Relaxed point defects in CoPt2 (I4/mmm)

Each is one defect in a periodic cell, named by the atoms that it adds and removes. Nearby atoms may have rearranged, and its site needn't be the most stable one. Unless it was free, the lattice is the bulk crystal's, which may come from another functional.

One Co vacancy (Co16Pt34, net moment 45.2 μB), relaxed in r2SCAN:
50
Lattice="4.0684 -6.7807 5.7189 4.0684 -6.7807 -5.7189 6.7807 4.0684 5.7189" pbc="T T T"
Pt 5.41 -8.115 -3.985
Pt 5.403 -5.439 -3.985
Pt 4.068 -6.781 -1.859
Pt 6.771 -9.49 -1.815
Pt 6.775 -6.782 -1.809
Pt 4.07 -4.074 -1.809
Pt 6.778 -4.078 -1.815
Co 8.114 -10.784 0
Co 8.125 -8.153 0
Co 5.402 -8.113 0
Co 5.401 -5.447 0
Co 8.129 -5.424 0
Co 2.712 -2.72 0
Co 5.441 -2.724 0
Co 8.071 -2.735 0
Pt 9.515 -4.054 1.734
Pt 9.507 -1.378 1.734
Pt 6.771 -9.49 1.815
Pt 9.497 -9.495 1.799
Pt 6.775 -6.782 1.809
Pt 9.488 -6.779 1.799
Pt 4.07 -4.074 1.809
Pt 6.778 -4.078 1.815
Pt 4.067 -1.361 1.799
Pt 6.782 -1.352 1.799
Pt 4.068 -6.781 1.859
Pt 8.135 -8.141 3.92
Pt 10.851 -8.132 3.92
Pt 8.139 -5.415 3.904
Pt 10.848 -5.419 3.91
Pt 5.429 -2.714 3.92
Pt 8.142 -2.711 3.91
Pt 5.42 0.002 3.92
Pt 8.146 -0.003 3.904
Pt 5.41 -8.115 3.985
Pt 5.403 -5.439 3.985
Co 6.846 -6.758 5.719
Co 9.477 -6.769 5.719
Co 12.205 -6.773 5.719
Co 6.789 -4.068 5.719
Co 9.517 -4.046 5.719
Co 9.516 -1.38 5.719
Co 6.793 -1.34 5.719
Co 6.804 1.291 5.719
Pt 8.139 -5.415 7.534
Pt 10.848 -5.419 7.528
Pt 8.142 -2.711 7.528
Pt 8.146 -0.003 7.534
Pt 9.515 -4.054 9.704
Pt 9.507 -1.378 9.704
